Relaxed structures: Pnma Ca2Ge(100) on Pnma Ca2Si(100)

1 cell of Ca2Ge(100) on 1 of Ca2Si(100), with [010] along [010]; the film is strained by +0.0% and −0.3% in the plane and +0.0% along its normal. The learned potential PET-MAD placed the film on the substrate, for up to three pairs of terminations. DFT then relaxed up to 6 Å on each side of the interface, with the rest of the substrate held and the rest of the film rigid, and the same atoms of each slab alone.

The interface (48 Ca, 12 Ge and 12 Si atoms), relaxed in r2SCAN+rVV10:
72
Lattice="4.809 0 0 0 8.9982 0 0 0 57.6" pbc="T T F"
Ca 1.2 7.293 6.584
Ca 1.195 3.648 7.057
Si 3.605 5.552 7.7
Si 1.201 0.95 8.115
Ca 3.607 8.471 8.753
Ca 3.609 2.896 9.639
Ca 1.206 6.114 10.001
Ca 1.202 0.677 11.079
Si 3.607 8.062 11.739
Si 1.202 3.563 11.786
Ca 3.607 5.175 12.488
Ca 3.607 1.607 13.514
Ca 1.202 7.391 13.805
Ca 1.202 3.823 14.832
Si 3.607 5.436 15.534
Si 1.202 0.936 15.581
Ca 3.607 8.322 16.283
Ca 3.607 2.892 17.309
Ca 1.202 6.106 17.6
Ca 1.202 0.676 18.627
Si 3.607 8.062 19.328
Si 1.202 3.563 19.375
Ca 3.607 5.175 20.078
Ca 3.607 1.607 21.104
Ca 1.202 7.391 21.395
Ca 1.202 3.823 22.421
Si 3.607 5.436 23.123
Si 1.201 0.938 23.151
Ca 3.605 8.325 23.843
Ca 3.606 2.883 24.866
Ca 1.201 6.121 25.15
Ca 1.199 0.682 26.184
Si 1.199 3.567 26.908
Si 3.603 8.069 26.875
Ca 3.603 5.183 27.59
Ca 3.602 1.631 28.623
Ca 1.197 7.391 28.909
Ca 1.197 3.831 29.946
Ge 3.601 5.444 30.638
Ge 1.196 0.947 30.676
Ca 3.6 8.33 31.364
Ca 3.601 2.893 32.404
Ca 1.195 6.125 32.693
Ca 1.195 0.688 33.724
Ge 3.6 8.075 34.42
Ge 1.195 3.575 34.463
Ca 3.598 5.182 35.159
Ca 3.599 1.64 36.197
Ca 1.198 7.39 36.486
Ca 1.195 3.846 37.523
Ge 3.599 5.448 38.215
Ge 1.196 0.951 38.275
Ca 3.602 8.342 38.967
Ca 3.601 2.886 40.006
Ca 1.193 6.133 40.292
Ca 1.196 0.678 41.331
Ge 3.601 8.077 42.03
Ge 1.195 3.575 42.079
Ca 3.598 5.182 42.775
Ca 3.599 1.64 43.813
Ca 1.198 7.39 44.102
Ca 1.195 3.846 45.139
Ge 3.599 5.448 45.831
Ge 1.196 0.951 45.891
Ca 3.602 8.327 46.538
Ca 3.603 2.89 47.63
Ca 1.196 6.116 48.004
Ca 1.198 0.533 48.883
Ge 3.604 8.043 49.511
Ge 1.189 3.454 49.986
Ca 3.591 5.364 50.607
Ca 3.596 1.701 51.083

The slab of Pnma Ca2Si(100) alone (24 Ca and 12 Si atoms), relaxed in r2SCAN+rVV10:
36
Lattice="4.809 0 0 0 8.9982 0 0 0 35.84" pbc="T T F"
Ca 1.2 7.293 7.062
Ca 1.195 3.648 7.535
Si 3.605 5.552 8.178
Si 1.201 0.95 8.592
Ca 3.607 8.471 9.231
Ca 3.609 2.896 10.117
Ca 1.206 6.114 10.479
Ca 1.202 0.677 11.557
Si 3.607 8.062 12.216
Si 1.202 3.563 12.264
Ca 3.607 5.175 12.966
Ca 3.607 1.607 13.992
Ca 1.202 7.391 14.283
Ca 1.202 3.823 15.309
Si 3.607 5.436 16.011
Si 1.202 0.936 16.058
Ca 3.607 8.322 16.76
Ca 3.607 2.892 17.787
Ca 1.202 6.106 18.078
Ca 1.202 0.676 19.104
Si 3.607 8.062 19.806
Si 1.202 3.563 19.853
Ca 3.607 5.175 20.555
Ca 3.607 1.607 21.582
Ca 1.202 7.391 21.873
Ca 1.202 3.823 22.899
Si 1.202 0.965 23.607
Si 3.607 5.436 23.601
Ca 3.606 8.316 24.3
Ca 3.607 2.892 25.366
Ca 1.203 6.101 25.766
Ca 1.201 0.546 26.635
Si 3.606 8.067 27.252
Si 1.202 3.459 27.684
Ca 3.607 5.376 28.356
Ca 3.606 1.734 28.808

The strained slab of Pnma Ca2Ge(100) alone (24 Ca and 12 Ge atoms), relaxed in r2SCAN+rVV10:
36
Lattice="4.809 0 0 0 8.9982 0 0 0 35.84" pbc="T T F"
Ca 1.19 7.292 6.984
Ca 1.191 3.634 7.425
Ge 3.595 5.554 8.107
Ge 1.19 0.957 8.554
Ca 3.595 8.472 9.171
Ca 3.597 2.919 10.035
Ca 1.192 6.12 10.439
Ca 1.191 0.701 11.519
Ge 1.192 3.579 12.219
Ge 3.596 8.05 12.211
Ca 3.595 5.186 12.915
Ca 3.595 1.645 13.953
Ca 1.195 7.394 14.242
Ca 1.192 3.851 15.279
Ge 1.193 0.956 16.03
Ge 3.596 5.453 15.97
Ca 3.599 8.347 16.723
Ca 3.598 2.89 17.762
Ca 1.19 6.138 18.048
Ca 1.193 0.683 19.086
Ge 1.192 3.579 19.835
Ge 3.598 8.081 19.786
Ca 3.595 5.186 20.531
Ca 3.595 1.645 21.569
Ca 1.195 7.394 21.858
Ca 1.192 3.851 22.895
Ge 1.193 0.956 23.646
Ge 3.596 5.453 23.586
Ca 3.599 8.332 24.293
Ca 3.6 2.894 25.386
Ca 1.192 6.12 25.76
Ca 1.195 0.538 26.638
Ge 3.6 8.047 27.267
Ge 1.186 3.459 27.741
Ca 3.587 5.369 28.363
Ca 3.593 1.705 28.839
